Relaxed surfaces of TiP (P63/mmc)

Miller indices refer to the conventional cell with roughly a = 3.5 Å, c = 11.7 Å. A slab's termination, or an adsorbate's site, needn't be the most stable one. Unless it was free, the lattice is the bulk crystal's, which may come from another functional.

A (0001) slab with P beyond the crystal's formula (5 P and 4 Ti atoms), relaxed in r2SCAN:
9
Lattice="3.498 0 0 -1.749 3.0294 0 0 0 26.3772" pbc="T T F"
P 0 0 7.399
Ti 0 2.02 8.662
P 1.749 1.01 10.288
Ti 0 2.02 11.798
P 0 0 13.189
Ti 1.749 1.01 14.579
P 0 2.02 16.09
Ti 1.749 1.01 17.715
P 0 0 18.978

A (0001) slab (8 P and 8 Ti atoms), relaxed in r2SCAN:
16
Lattice="3.498 0 0 0 6.0587 0 0 0 26.3772" pbc="T T F"
P 1.749 0.87 7.389
Ti 0 1.852 8.806
Ti 1.749 5.211 9.001
P 1.749 3.064 10.13
P 0 0.021 10.331
Ti 0 4.004 11.629
Ti 1.749 1.104 11.657
P 0 2.051 13.202
P 1.749 5.081 13.175
Ti 1.749 0.974 14.748
Ti 0 4.134 14.72
P 1.749 3.051 16.046
P 0 0.034 16.247
Ti 0 2.181 17.376
Ti 1.749 4.881 17.571
P 0 3.899 18.988

A (0001) slab (10 P and 10 Ti atoms), relaxed in r2SCAN:
20
Lattice="3.498 0 0 0 6.0587 0 0 0 29.0987" pbc="T T F"
Ti 1.749 1.079 7.635
P 1.749 3.114 8.611
P 0 5.97 8.622
Ti 0 2.021 10.064
Ti 1.749 5.054 10.079
P 1.749 1.011 11.631
P 0 4.034 11.604
Ti 0 2.027 13.178
Ti 1.749 5.046 13.178
P 0 0 14.549
P 1.749 3.029 14.549
Ti 1.749 1.013 15.921
Ti 0 4.032 15.921
P 0 2.024 17.495
P 1.749 5.048 17.468
Ti 1.749 1.005 19.02
Ti 0 4.037 19.034
P 0 0.089 20.476
P 1.749 2.944 20.488
Ti 1.749 4.979 21.464
